Relaxed surfaces of ZnMg3Te4 (I-42m)

Miller indices refer to the conventional cell with roughly a = 6.4 Å, c = 12.8 Å. A slab's termination, or an adsorbate's site, needn't be the most stable one. Unless it was free, the lattice is the bulk crystal's, which may come from another functional.

A (110) slab (9 Mg, 12 Te and 3 Zn atoms), relaxed in r2SCAN with the first 8 atoms held:
24
Lattice="7.8071 0 0 -2.5851 7.3667 0 0 0 25.6909" pbc="T T F"
Te 3.871 2.79 11.675
Mg 3.904 0 11.759
Mg -1.293 3.683 11.759
Te -1.325 6.473 11.842
Zn 0 0 14.016
Te -0.003 2.667 14.016
Mg 2.611 3.683 14.016
Te 2.705 6.486 14.016
Te -1.438 6.554 7.032
Te 3.739 2.884 7.151
Mg 3.531 0.239 7.76
Mg 6.165 3.955 7.76
Zn 2.662 3.647 9.421
Mg -2.56 7.349 9.441
Te 0.113 2.789 9.517
Te 2.628 6.337 9.517
Te -1.276 6.438 16.137
Te 3.904 2.767 16.326
Mg -1.243 3.652 16.359
Mg 1.364 7.33 16.359
Mg 7.478 0.233 18.001
Zn 2.243 3.944 17.954
Te 0.019 2.863 18.704
Te 2.527 6.4 18.704

A (102) slab (15 Mg, 20 Te and 5 Zn atoms), relaxed in r2SCAN:
40
Lattice="6.385 0 0 0 18.0372 0 0 0 23.4897" pbc="T T F"
Te 1.572 4.534 7.012
Te 1.599 9.129 7.069
Te 1.646 13.429 7.084
Te 1.448 18.012 7.116
Mg 2.84 2.236 7.739
Mg 2.862 6.811 7.744
Mg 2.866 15.773 7.75
Zn 2.82 11.264 7.832
Mg 0.149 4.509 9.39
Mg 0.138 9.031 9.43
Mg 0.131 13.526 9.406
Zn 0.16 18.029 9.407
Te 4.977 2.175 9.476
Te 4.848 11.281 9.46
Te 4.969 15.856 9.499
Te 4.88 6.762 9.59
Te 1.624 0.004 11.672
Mg 3.311 2.248 11.715
Te 1.746 4.577 11.724
Zn 3.306 6.758 11.745
Mg 3.303 15.777 11.745
Te 1.746 8.939 11.766
Mg 3.311 11.268 11.775
Te 1.624 13.513 11.817
Te 4.88 6.754 13.9
Te 4.848 2.236 14.03
Te 4.977 11.342 14.014
Te 4.969 15.698 13.99
Mg 0.138 4.486 14.059
Mg 0.149 9.008 14.1
Zn 0.16 13.525 14.082
Mg 0.131 18.028 14.083
Zn 2.82 2.253 15.658
Mg 2.862 6.706 15.745
Mg 2.866 15.781 15.74
Mg 2.84 11.28 15.75
Te 1.646 0.088 16.406
Te 1.599 4.388 16.42
Te 1.448 13.542 16.373
Te 1.572 8.983 16.477

A (103) slab (18 Mg, 24 Te and 6 Zn atoms), relaxed in r2SCAN with the first 18 atoms held:
48
Lattice="11.9369 0 0 3.4154 12.3049 0 0 0 24.9271" pbc="T T F"
Mg 10.212 0.479 10.696
Mg 11.92 6.631 10.696
Te 0.87 1.476 11.065
Te 2.578 7.629 11.065
Mg 4.244 5.449 11.58
Mg 5.951 11.601 11.58
Te 5.151 0.166 12.029
Te 6.858 6.318 12.029
Zn 8.505 4.266 12.464
Zn 10.212 10.418 12.464
Te 10.973 5.176 12.899
Te 12.681 11.328 12.899
Mg 12.765 3.083 13.347
Mg 14.473 9.236 13.347
Te 3.38 4.093 13.862
Te 5.087 10.246 13.862
Mg 5.089 1.901 14.231
Mg 6.797 8.053 14.231
Te 7.994 6.86 7.288
Te 9.455 12.113 7.407
Mg 8.324 9.653 7.79
Te 13.932 11.298 8.335
Te 12.105 5.119 8.387
Mg 9.405 4.811 8.542
Mg 11.345 10.685 8.689
Te 4.227 3.865 9.276
Te 5.911 9.994 9.309
Zn 3.365 9.476 9.442
Zn 1.727 3.39 9.489
Mg 5.801 1.597 9.654
Mg 7.395 7.687 9.805
Te 8.447 2.738 10.226
Te 10.119 8.813 10.339
Te 9.488 8.965 14.579
Te 7.75 2.948 14.7
Mg 11.284 6.591 15.134
Mg 9.4 0.596 15.268
Zn 1.831 0.06 15.406
Zn 3.76 6.042 15.514
Te 13.75 7.807 15.625
Te 11.893 1.753 15.652
Mg 9.346 11.215 16.219
Mg 8.066 5.195 16.391
Te 4.028 0.759 16.533
Te 5.907 6.867 16.596
Mg 11.472 8.801 17.093
Te 11.709 11.487 17.502
Te 10.315 6.236 17.646

A (001) slab (6 Mg, 8 Te and 2 Zn atoms), relaxed in r2SCAN:
16
Lattice="6.385 0 0 0 6.385 0 0 0 27.0584" pbc="T T F"
Te 4.59 1.485 8.754
Te 1.795 4.9 8.754
Mg 0 3.193 9.703
Zn 3.193 3.193 10.171
Mg 0 0 10.277
Te 1.565 1.748 11.904
Te 4.82 4.637 11.904
Mg 3.193 0 13.347
Mg 0 3.193 13.711
Te 4.757 1.444 15.155
Te 1.628 4.941 15.155
Mg 3.193 3.193 16.781
Zn 0 0 16.887
Mg 3.193 0 17.355
Te 1.398 1.707 18.304
Te 4.987 4.678 18.304
